Relaxed structures: I4/mmm Ba2ZnN2(110) on F-43m AlSb(110)

3 cells of Ba2ZnN2(110) on 4 of AlSb(110), with [3-31] along [1-1-1]; the film is strained by −0.9% and −4.5% in the plane and +2.3% along its normal. The learned potential PET-MAD placed the film on the substrate, for up to three pairs of terminations. DFT then relaxed up to 6 Å on each side of the interface, with the rest of the substrate held and the rest of the film rigid, and the same atoms of each slab alone.

The interface (44 Al, 48 Ba, 48 N, 44 Sb and 24 Zn atoms), relaxed in r2SCAN+rVV10:
208
Lattice="8.7189 6.1652 0 -8.7189 6.1652 0 0 0 60.48" pbc="T T F"
Sb -2.184 1.735 7.309
Sb 2.175 1.735 7.309
Sb -2.184 7.9 7.309
Sb 2.175 7.9 7.309
Al -0.007 0.486 8.119
Al -4.366 6.652 8.119
Al -0.007 6.652 8.119
Al 4.353 6.652 8.119
Al -2.177 3.056 9.637
Al 2.182 3.056 9.637
Al -2.177 9.221 9.637
Al 2.182 9.221 9.637
Sb -4.357 4.606 9.775
Sb 0.002 4.606 9.775
Sb 4.361 4.606 9.775
Sb 0.002 10.772 9.775
Al -0.001 0.02 11.935
Sb -2.178 1.57 11.89
Sb 2.181 1.571 11.89
Al -4.36 6.186 11.935
Al -0.001 6.186 11.935
Al 4.359 6.186 11.935
Sb -2.178 7.736 11.89
Sb 2.181 7.736 11.89
Al -2.18 3.083 14.092
Al 2.18 3.083 14.092
Sb -4.359 4.624 14.092
Sb 0 4.624 14.092
Sb 4.359 4.624 14.092
Al -2.18 9.248 14.092
Al 2.18 9.248 14.092
Sb 0 10.789 14.092
Al 0 0 16.272
Sb -2.18 1.541 16.272
Sb 2.18 1.541 16.272
Al -4.359 6.165 16.272
Al 0 6.165 16.272
Al 4.359 6.165 16.272
Sb -2.18 7.706 16.272
Sb 2.18 7.707 16.272
Al -2.18 3.083 18.451
Al 2.18 3.083 18.451
Sb -4.359 4.624 18.451
Sb 0 4.624 18.451
Sb 4.359 4.624 18.451
Al -2.18 9.248 18.451
Al 2.18 9.248 18.451
Sb 0 10.789 18.451
Al 0 0 20.631
Sb -2.18 1.541 20.631
Sb 2.18 1.541 20.631
Al -4.359 6.165 20.631
Al 0 6.165 20.631
Al 4.359 6.165 20.631
Sb -2.18 7.706 20.631
Sb 2.18 7.707 20.631
Al -2.18 3.083 22.811
Al 2.18 3.083 22.811
Sb -4.359 4.624 22.811
Sb 0 4.624 22.811
Sb 4.359 4.624 22.811
Al -2.18 9.248 22.811
Al 2.18 9.248 22.811
Sb 0 10.789 22.811
Sb 2.176 7.676 24.945
Sb 2.179 1.6 25.015
Al -8.688 6.164 24.965
Al -4.391 6.163 24.966
Al -0.004 6.15 25.027
Al 4.358 6.157 25.023
Sb -2.193 7.684 24.959
Sb 6.553 7.682 24.957
Al -2.072 3.104 27.081
Sb -4.378 4.457 27.071
Al -2.287 9.287 27.075
Sb 0.02 10.642 27.081
Al 2.183 3.217 27.171
Al 2.173 9.056 27.206
Sb -0.015 4.732 27.3
Sb 4.369 4.741 27.293
Al -4.414 6.657 28.428
Al 0.06 0.494 28.474
Sb -2.082 1.69 29.314
Sb -2.299 7.87 29.301
Sb 2.197 1.684 29.376
Sb 2.169 7.628 29.395
Al -0.201 6.225 29.616
Al 4.526 6.214 29.622
N 4.811 5.741 31.399
N -0.506 5.751 31.388
Ba -3.855 5.468 31.988
Zn -0.783 7.519 31.983
Zn 5.018 7.526 31.982
Ba -0.675 11.636 32.014
Ba -0.733 3.296 32.191
Ba 2.136 5.602 32.248
Ba -3.757 9.428 32.161
N -6.614 5.668 32.447
Zn -6.62 7.501 32.38
Ba 2.101 9.367 32.442
N -3.677 3.009 32.701
N 2.087 3.119 32.711
N -0.85 9.165 32.708
N -3.595 6.012 34.758
N 7.814 6.011 34.79
N 2.109 5.969 35.034
Zn -0.832 1.617 35.09
Ba -6.61 5.879 35.149
Zn -3.671 7.779 35.076
Ba -0.786 5.9 35.231
Ba 5.006 5.897 35.231
N -0.796 3.41 35.332
Ba 2.11 3.415 35.326
Ba -3.682 3.491 35.272
Zn 2.109 7.746 35.285
N -3.711 9.57 35.331
Ba -0.823 9.651 35.279
N 2.107 9.533 35.427
Zn 2.108 1.599 38.247
N -3.704 3.389 38.247
N 2.108 3.389 38.247
Ba -0.798 3.494 38.246
Ba -3.705 5.868 38.245
Ba 2.107 5.868 38.245
Ba 7.92 5.868 38.245
N -6.612 5.974 38.245
N -0.8 5.974 38.245
N 5.013 5.974 38.245
Zn -0.798 7.764 38.247
Zn 5.014 7.764 38.247
N -0.798 9.554 38.247
Ba -3.704 9.66 38.246
Ba 2.108 9.66 38.246
Zn -0.798 1.599 41.246
N -0.798 3.389 41.246
Ba -3.704 3.494 41.245
Ba 2.108 3.494 41.245
Ba -6.612 5.868 41.244
Ba -0.799 5.868 41.244
Ba 5.014 5.868 41.244
N -3.706 5.974 41.244
N 2.107 5.974 41.244
N 7.919 5.974 41.244
Zn -3.705 7.764 41.246
Zn 2.108 7.764 41.246
N -3.704 9.554 41.246
N 2.108 9.554 41.246
Ba -0.798 9.66 41.245
Zn 2.108 1.599 44.246
N -3.704 3.389 44.246
N 2.108 3.389 44.246
Ba -0.798 3.494 44.244
Ba -3.705 5.868 44.243
Ba 2.107 5.868 44.243
Ba 7.92 5.868 44.243
N -6.612 5.974 44.243
N -0.8 5.974 44.243
N 5.013 5.974 44.243
Zn -0.798 7.764 44.246
Zn 5.014 7.764 44.246
N -0.798 9.554 44.246
Ba -3.704 9.66 44.244
Ba 2.108 9.66 44.244
Zn -0.798 1.599 47.245
N -0.798 3.389 47.245
Ba -3.704 3.494 47.244
Ba 2.108 3.494 47.244
Ba -6.612 5.868 47.243
Ba -0.799 5.868 47.243
Ba 5.014 5.868 47.243
N -3.706 5.974 47.243
N 2.107 5.974 47.243
N 7.919 5.974 47.243
Zn -3.705 7.764 47.245
Zn 2.108 7.764 47.245
N -3.704 9.554 47.245
N 2.108 9.554 47.245
Ba -0.798 9.66 47.244
Ba -0.801 3.47 50.219
Ba -3.707 5.896 50.216
Ba 2.106 5.896 50.216
Ba 7.918 5.896 50.216
Ba -3.707 9.635 50.219
Ba 2.106 9.635 50.219
Zn 2.103 1.599 50.281
N -3.714 3.393 50.299
N 2.099 3.393 50.299
N -6.617 5.969 50.298
N -0.804 5.969 50.298
N 5.008 5.969 50.298
Zn -0.804 7.764 50.281
Zn 5.009 7.764 50.281
N -0.808 9.558 50.299
N -0.811 3.389 53.047
N -3.713 5.968 53.037
N 2.1 5.968 53.037
N 7.912 5.968 53.037
N -3.717 9.554 53.047
N 2.095 9.554 53.047
Zn -0.805 1.597 53.16
Ba -3.703 3.537 53.197
Ba 2.109 3.537 53.197
Ba -6.609 5.829 53.197
Ba -0.796 5.829 53.197
Ba 5.016 5.829 53.197
Zn -3.711 7.762 53.16
Zn 2.101 7.762 53.16
Ba -0.797 9.702 53.197

The strained slab of I4/mmm Ba2ZnN2(110) alone (48 Ba, 48 N and 24 Zn atoms), relaxed in r2SCAN+rVV10:
120
Lattice="8.7189 6.1652 0 -8.7189 6.1652 0 0 0 34.56" pbc="T T F"
Ba -0.798 3.56 6.833
Ba 5.014 3.56 6.834
Ba -3.705 5.882 6.831
Ba 2.108 5.882 6.832
Ba 7.92 5.882 6.831
Ba 2.108 9.726 6.832
Zn 2.107 1.638 6.857
Zn -0.799 7.803 6.858
Zn 5.013 7.803 6.858
N -3.696 3.433 6.986
N 2.118 3.433 6.987
N -6.624 6.007 6.982
N -0.812 6.007 6.982
N 5.002 6.007 6.983
N -0.787 9.598 6.986
Zn -0.799 1.642 9.74
N -0.794 3.434 9.72
N -3.709 6.016 9.71
N 2.104 6.015 9.707
N 7.916 6.016 9.709
Zn -3.705 7.808 9.74
Zn 2.107 7.807 9.741
N -3.7 9.599 9.719
N 2.112 9.599 9.723
Ba -3.703 3.499 9.794
Ba 2.109 3.499 9.794
Ba -6.612 5.95 9.791
Ba -0.799 5.951 9.792
Ba 5.014 5.951 9.792
Ba -0.797 9.665 9.794
Zn 2.111 1.644 12.784
N -3.701 3.434 12.784
N 2.111 3.434 12.784
Ba -0.795 3.54 12.783
Ba -3.702 5.913 12.782
Ba 2.111 5.913 12.782
Ba 7.923 5.914 12.782
N -6.609 6.019 12.782
N -0.796 6.019 12.782
N 5.016 6.019 12.782
Zn -0.795 7.809 12.784
Zn 5.017 7.809 12.784
N -0.795 9.599 12.784
Ba -3.701 9.705 12.783
Ba 2.112 9.705 12.783
Zn -0.795 1.644 15.784
N -0.795 3.434 15.784
Ba -3.701 3.54 15.782
Ba 2.112 3.54 15.782
Ba -6.608 5.913 15.781
Ba -0.796 5.913 15.781
Ba 5.017 5.913 15.781
N -3.703 6.019 15.781
N 2.11 6.019 15.781
N 7.923 6.019 15.781
Zn -3.701 7.809 15.784
Zn 2.111 7.809 15.784
N -3.701 9.599 15.784
N 2.111 9.599 15.784
Ba -0.795 9.705 15.782
Zn 2.111 1.644 18.783
N -3.701 3.434 18.783
N 2.111 3.434 18.783
Ba -0.795 3.54 18.782
Ba -3.702 5.913 18.781
Ba 2.111 5.913 18.781
Ba 7.923 5.914 18.781
N -6.609 6.019 18.781
N -0.796 6.019 18.781
N 5.016 6.019 18.781
Zn -0.795 7.809 18.783
Zn 5.017 7.809 18.783
N -0.795 9.599 18.783
Ba -3.701 9.705 18.782
Ba 2.112 9.705 18.782
Zn -0.795 1.644 21.782
N -0.795 3.434 21.782
Ba -3.701 3.54 21.781
Ba 2.112 3.54 21.781
Ba -6.608 5.913 21.78
Ba -0.796 5.913 21.78
Ba 5.017 5.913 21.78
N -3.703 6.019 21.78
N 2.11 6.019 21.78
N 7.923 6.019 21.78
Zn -3.701 7.809 21.782
Zn 2.111 7.809 21.782
N -3.701 9.599 21.782
N 2.111 9.599 21.782
Ba -0.795 9.705 21.781
Zn 2.106 1.644 24.818
N -3.711 3.438 24.837
N 2.102 3.438 24.837
Ba -0.797 3.516 24.756
Ba -3.703 5.941 24.753
Ba 2.109 5.941 24.753
Ba 7.922 5.941 24.753
N -6.613 6.014 24.835
N -0.801 6.014 24.835
N 5.012 6.014 24.835
Zn -0.8 7.809 24.818
Zn 5.012 7.809 24.818
N -0.804 9.603 24.837
Ba -3.704 9.681 24.756
Ba 2.109 9.681 24.756
N -0.808 3.434 27.585
N -3.709 6.013 27.575
N 2.103 6.013 27.575
N 7.916 6.013 27.575
N -3.714 9.6 27.585
N 2.099 9.6 27.585
Zn -0.802 1.642 27.698
Ba -3.7 3.582 27.734
Ba 2.113 3.582 27.734
Ba -6.605 5.874 27.734
Ba -0.793 5.874 27.734
Ba 5.02 5.874 27.734
Zn -3.708 7.807 27.698
Zn 2.104 7.807 27.698
Ba -0.794 9.747 27.734
